Relaxed structures from a DFT study of the reaction Si (adatom) + As (top layer) → Si (top layer) + As (adatom) (incorporation of an adatom) on clean Si(001)-2×1, with its top layer of As

They can include metastable forms and reference structures, such as a clean host or a free molecule. Learned potentials proposed many of the starting structures, and made any amorphous part.

A slab (As16H32Si97), relaxed in r2SCAN+rVV10 with the first 64 atoms held:
145
Lattice="15.3748 0 0 0 15.3748 0 0 0 22.5" pbc="T T F"
H 1.922 0.789 6
H 5.766 0.789 6
H 9.609 0.789 6
H 13.453 0.789 6
H 1.922 3.055 6
H 5.766 3.055 6
H 9.609 3.055 6
H 13.453 3.055 6
H 1.922 4.633 6
H 5.766 4.633 6
H 9.609 4.633 6
H 13.453 4.633 6
H 1.922 6.899 6
H 5.766 6.899 6
H 9.609 6.899 6
H 13.453 6.899 6
H 1.922 8.476 6
H 5.766 8.476 6
H 9.609 8.476 6
H 13.453 8.476 6
H 1.922 10.742 6
H 5.766 10.742 6
H 9.609 10.742 6
H 13.453 10.742 6
H 1.922 12.32 6
H 5.766 12.32 6
H 9.609 12.32 6
H 13.453 12.32 6
H 1.922 14.586 6
H 5.766 14.586 6
H 9.609 14.586 6
H 13.453 14.586 6
Si 1.922 1.922 6.968
Si 5.766 1.922 6.968
Si 9.609 1.922 6.968
Si 13.453 1.922 6.968
Si 1.922 5.766 6.968
Si 5.766 5.766 6.968
Si 9.609 5.766 6.968
Si 13.453 5.766 6.968
Si 1.922 9.609 6.968
Si 5.766 9.609 6.968
Si 9.609 9.609 6.968
Si 13.453 9.609 6.968
Si 1.922 13.453 6.968
Si 5.766 13.453 6.968
Si 9.609 13.453 6.968
Si 13.453 13.453 6.968
Si 0 1.922 8.327
Si 3.844 1.922 8.327
Si 7.687 1.922 8.327
Si 11.531 1.922 8.327
Si 0 5.766 8.327
Si 3.844 5.766 8.327
Si 7.687 5.766 8.327
Si 11.531 5.766 8.327
Si 0 9.609 8.327
Si 3.844 9.609 8.327
Si 7.687 9.609 8.327
Si 11.531 9.609 8.327
Si 0 13.453 8.327
Si 3.844 13.453 8.327
Si 7.687 13.453 8.327
Si 11.531 13.453 8.327
Si 3.889 0.001 9.684
Si 7.646 -0.001 9.685
Si 11.575 -0.001 9.684
Si 15.332 0 9.683
Si 3.889 3.842 9.68
Si 7.656 3.846 9.689
Si 11.577 3.844 9.682
Si 15.342 3.84 9.676
Si 3.885 7.686 9.683
Si 7.646 7.688 9.689
Si 11.567 7.689 9.694
Si 15.331 7.686 9.68
Si 3.87 11.54 9.667
Si 7.654 11.526 9.694
Si 11.557 11.523 9.696
Si 15.332 11.536 9.672
Si 1.923 0.003 10.931
Si 1.927 3.844 10.931
Si 1.919 7.688 10.931
Si 1.914 11.537 10.928
Si 9.612 15.36 10.936
Si 9.622 3.851 10.95
Si 9.601 7.686 10.963
Si 9.604 11.481 10.99
Si 5.766 3.842 11.143
Si 13.467 3.829 11.132
Si 5.764 7.697 11.149
Si 13.457 7.687 11.147
Si 13.459 11.545 11.127
Si 5.74 11.566 11.113
Si 5.768 0.007 11.154
Si 13.455 15.371 11.15
Si 1.927 1.924 12.228
Si 9.618 1.914 12.23
Si 1.928 5.767 12.226
Si 1.904 9.614 12.22
Si 9.612 13.438 12.242
Si 1.92 13.457 12.226
Si 9.631 5.771 12.272
Si 9.591 9.552 12.349
Si 13.479 5.741 12.538
Si 13.463 9.636 12.527
Si 5.698 9.662 12.504
Si 5.772 1.928 12.572
Si 13.461 1.918 12.563
Si 5.762 5.76 12.553
Si 5.765 13.461 12.567
Si 13.451 13.451 12.564
Si 0.177 1.924 13.742
Si 3.677 1.925 13.744
Si 7.87 1.922 13.749
Si 11.371 1.905 13.743
Si 0.177 5.764 13.737
Si 3.677 5.769 13.741
Si 0.157 9.616 13.732
Si 3.649 9.623 13.728
Si 0.168 13.456 13.738
Si 3.67 13.457 13.74
Si 7.836 5.708 13.763
Si 11.43 5.731 13.764
Si 11.436 9.565 13.784
Si 7.694 9.712 13.785
Si 11.367 13.419 13.755
Si 7.857 13.455 13.755
Si 8.242 7.756 14.9
As 0.643 0.002 15.168
As 3.201 0.002 15.169
As 8.339 0.003 15.173
As 0.646 3.847 15.169
As 3.203 3.848 15.17
As 8.361 3.822 15.205
As 10.917 3.819 15.186
As 11.657 7.627 15.236
As 0.633 7.693 15.16
As 3.199 7.698 15.156
As 0.633 11.534 15.164
As 3.19 11.535 15.165
As 10.894 11.491 15.202
As 8.343 11.561 15.218
As 10.896 15.358 15.172
As 9.665 8.202 16.568
